Relaxed point defects in CdZn4Te5 (P3m1)

Each is one defect in a periodic cell, named by the atoms that it adds and removes. Nearby atoms may have rearranged, and its site needn't be the most stable one. Unless it was free, the lattice is the bulk crystal's, which may come from another functional.

One Zn vacancy (Cd8Te40Zn31), relaxed in r2SCAN+rVV10:
79
Lattice="-8.68 0 0 4.34 -7.5171 0 0 0 35.9829" pbc="T T T"
Cd -2.164 -3.758 0.124
Cd 2.164 -3.758 0.124
Cd -4.34 -0.001 0.082
Cd 0 -0.017 0.124
Te -4.34 -7.402 2.871
Te -6.409 -3.817 2.872
Te -2.271 -3.817 2.872
Te -4.34 0 2.862
Zn 0 -4.929 3.604
Zn -6.581 -1.294 3.602
Zn -2.099 -1.294 3.602
Te -4.34 -5.012 5.968
Te 0 -4.967 6.275
Te -6.549 -1.274 6.275
Te -2.131 -1.274 6.275
Cd -4.34 -7.361 7.432
Cd -6.376 -3.834 7.429
Cd -2.304 -3.834 7.429
Cd -4.34 -0.001 7.367
Te -4.34 -7.51 10.235
Te -6.503 -3.764 10.233
Te -2.177 -3.764 10.233
Te -4.34 -0.001 10.197
Zn -4.34 -5.012 11.127
Zn 0 -5.021 11.089
Zn -6.503 -1.25 11.089
Zn -2.177 -1.25 11.089
Te 0 -5.012 13.739
Te -6.509 -1.252 13.739
Te -2.171 -1.252 13.739
Te -4.34 -5.01 13.766
Zn 0 -7.516 14.619
Zn -2.166 -3.755 14.621
Zn 2.166 -3.755 14.621
Zn 0 -0.004 14.621
Te -2.168 -3.758 17.267
Te 2.168 -3.758 17.267
Te -4.34 0 17.265
Te 0 -0.002 17.267
Zn -4.34 -5.011 18.138
Zn 0 -5.012 18.142
Zn -6.509 -1.253 18.142
Zn -2.171 -1.253 18.142
Te -4.34 -5.012 20.785
Te 0 -5.013 20.788
Te -6.51 -1.254 20.788
Te -2.17 -1.254 20.788
Zn -2.171 -3.76 21.661
Zn 2.171 -3.76 21.661
Zn -4.34 -0.001 21.663
Zn 0 0 21.661
Te -2.17 -3.76 24.307
Te 2.17 -3.76 24.307
Te -4.34 -0.002 24.308
Te 0 -0.001 24.307
Zn -4.34 -5.013 25.183
Zn 0 -5.013 25.182
Zn -6.51 -1.255 25.182
Zn -2.17 -1.255 25.182
Te -4.34 -5.013 27.829
Te 0 -5.013 27.827
Te -6.511 -1.255 27.827
Te -2.169 -1.255 27.827
Zn -2.169 -3.761 28.705
Zn 2.169 -3.761 28.705
Zn -4.34 -0.003 28.702
Zn 0 -0.002 28.706
Te -2.17 -3.761 31.35
Te 2.17 -3.761 31.35
Te -4.34 -0.003 31.346
Te 0 -0.002 31.35
Zn -4.34 -5.013 32.231
Zn 0 -5.016 32.224
Zn -6.509 -1.255 32.224
Zn -2.171 -1.255 32.224
Te -4.34 -5.018 34.852
Te 0 -5.007 34.853
Te -6.513 -1.259 34.853
Te -2.167 -1.259 34.853
